Sr6Sb2AsBr3 (C2/m)

This crystal was built from Sr2SbBr (R-3m; itself a constructed crystal) by replacing 33.3% of the Sb by As in an ordered pattern.

Method
r2SCAN: meta-GGA DFT (our DFT code), gave the structure
HSE06: hybrid DFT (VASP), at the r2SCAN geometry
PBEsol: plane-wave DFT (our DFT code), relaxed for itself

Computing times, on virtual CPUs of a shared AMD EPYC server
Method | k-points | One run
r2SCAN (our DFT code) | 4×4×4 | 1.8 min on 1 CPU
PBEsol (our DFT code) | 4×4×4 | 66 s on 1 CPU
r2SCAN+D3(BJ) (our DFT code) | 4×4×4 | 57 s on 2 CPUs
mTASK (VASP) | 4×4×4 | not given
HSE06 (VASP) | 2×2×2 | not given
DD-RSH-CAM+SOC (our DFT code) | 2×2×2 | 2.1 min on 4 CPUs
One run is the wall time to compute the 12-atom cell from scratch, at fixed geometry with those k-points, plus any analysis of its bands, orbitals and charges, which differs between methods. One run of DD-RSH-CAM+SOC (our DFT code) leaves out the run for its permittivity.

Spin-orbit coupling is left out of the properties listed below, though the crystal holds Sb. The formation energy's elemental references include the Br2 molecule.

Structure
data_Sr6Sb2AsBr3
_symmetry_space_group_name_H-M 'C2/m'
_symmetry_Int_Tables_number 12
_cell_length_a 8.173
_cell_length_b 14.185
_cell_length_c 7.905
_cell_angle_alpha 90
_cell_angle_beta 110.02
_cell_angle_gamma 90
loop_
_atom_site_label
_atom_site_fract_x
_atom_site_fract_y
_atom_site_fract_z
Br1 0 0.1611 0.5
Br2 0 0.5 0.5
Sr1 0.7526 0 0.2195
Sr2 0.2329 0.1596 0.2214
As1 0 0 0
Sb1 0 0.3327 0

Properties
Property | Method and value
Band gap (eV) | r2SCAN gives 1.53, HSE06 gives 1.75, PBEsol gives 1.06
Formation energy (eV/atom) | r2SCAN gives −1.799, PBEsol gives −1.558
Volume per atom (Å³) | r2SCAN gives 35.88, PBEsol gives 34.31
Mean static permittivity | r2SCAN gives 12.8
Bulk modulus (GPa) | PBEsol gives 26

In r2SCAN the gap is direct in this ordered cell. mTASK in the program VASP disagrees on the band gap, giving 2.78 eV.

Stability
At 0 K, r2SCAN finds no imaginary vibration at the zone centre. Its r2SCAN energy of mixing from Sr2SbBr and Sr2AsBr in the R-3m structure is +3 meV/atom.